Relaxed crystal structures

Ni3S2 (Cmcm), relaxed in r2SCAN:
{"group": "Cmcm", "cell": {"a": 3.206, "b": 11.055, "c": 6.779}, "sites": [["Ni", "4c", 0, 0.462, 0.25], ["Ni", "8f", 0, 0.335, 0.5682], ["S", "4a", 0, 0, 0], ["S", "4c", 0, 0.2601, 0.25]]}

Ni3S2 (R32), relaxed in PBEsol:
{"group": "R32", "cell": {"a": 5.633, "c": 7.005}, "sites": [["Ni", "9e", 0.2556, 0, 0.5], ["S", "6c", 0, 0, 0.2532]]}

Ni3S2 (Ia-3d), relaxed in r2SCAN:
{"group": "Ia-3d", "cell": {"a": 8.098}, "sites": [["Ni", "24c", 0.125, 0, 0.25], ["S", "16a", 0, 0, 0]]}

Ni3S2 (R-3c), relaxed in r2SCAN:
{"group": "R-3c", "cell": {"a": 5.728, "c": 13.678}, "sites": [["Ni", "18e", 0.2513, 0, 0.25], ["S", "12c", 0, 0, 0.3779]]}

Ni3S2 (P-421m), relaxed in r2SCAN:
{"group": "P-42_1m", "cell": {"a": 5.997, "c": 3.707}, "sites": [["Ni", "2a", 0, 0, 0], ["Ni", "4e", 0.1446, 0.6446, 0.749], ["S", "4e", 0.2837, 0.7837, 0.247]]}

Ni3S2 (P213), relaxed in r2SCAN:
{"group": "P2_13", "cell": {"a": 6.491}, "sites": [["Ni", "12b", 0.1325, 0.0523, 0.823], ["S", "4a", 0.1564, 0.1564, 0.1564], ["S", "4a", 0.8559, 0.8559, 0.8559]]}

Ni3S2 (P21/m), relaxed in r2SCAN:
{"group": "P2_1/m", "cell": {"a": 7.381, "b": 3.529, "c": 5.493, "beta": 94.55}, "sites": [["Ni", "2e", 0.3801, 0.25, 0.0325], ["Ni", "2e", 0.8713, 0.25, 0.0186], ["Ni", "2e", 0.2154, 0.25, 0.6288], ["S", "2e", 0.1366, 0.25, 0.2443], ["S", "2e", 0.6314, 0.25, 0.2657]]}

Ni3S2 (Im-3m), no spin, relaxed in r2SCAN:
{"group": "Im-3m", "cell": {"a": 6.391}, "sites": [["Ni", "12e", 0.297, 0, 0], ["S", "8c", 0.25, 0.25, 0.25]]}

Ni3S2 (P3221), relaxed in r2SCAN:
{"group": "P3_221", "cell": {"a": 5.721, "c": 6.885}, "sites": [["Ni", "3a", 0.9414, 0, "2/3"], ["Ni", "6c", 0.7001, 0.2489, 0.1726], ["S", "6c", 0.6675, 0.0224, 0.9042]]}

Ni3S2 (Pc), relaxed in r2SCAN:
{"group": "Pc", "cell": {"a": 4.013, "b": 4.021, "c": 8.16, "beta": 89.41}, "sites": [["Ni", "2a", 0, 0.2441, 0.25], ["Ni", "2a", 0.2509, 0.4861, -0.0059], ["Ni", "2a", 0.5097, -0.0161, 0.1219], ["S", "2a", 0.0101, -0.0116, 0], ["S", "2a", 0.5009, 0.4892, 0.2453]]}
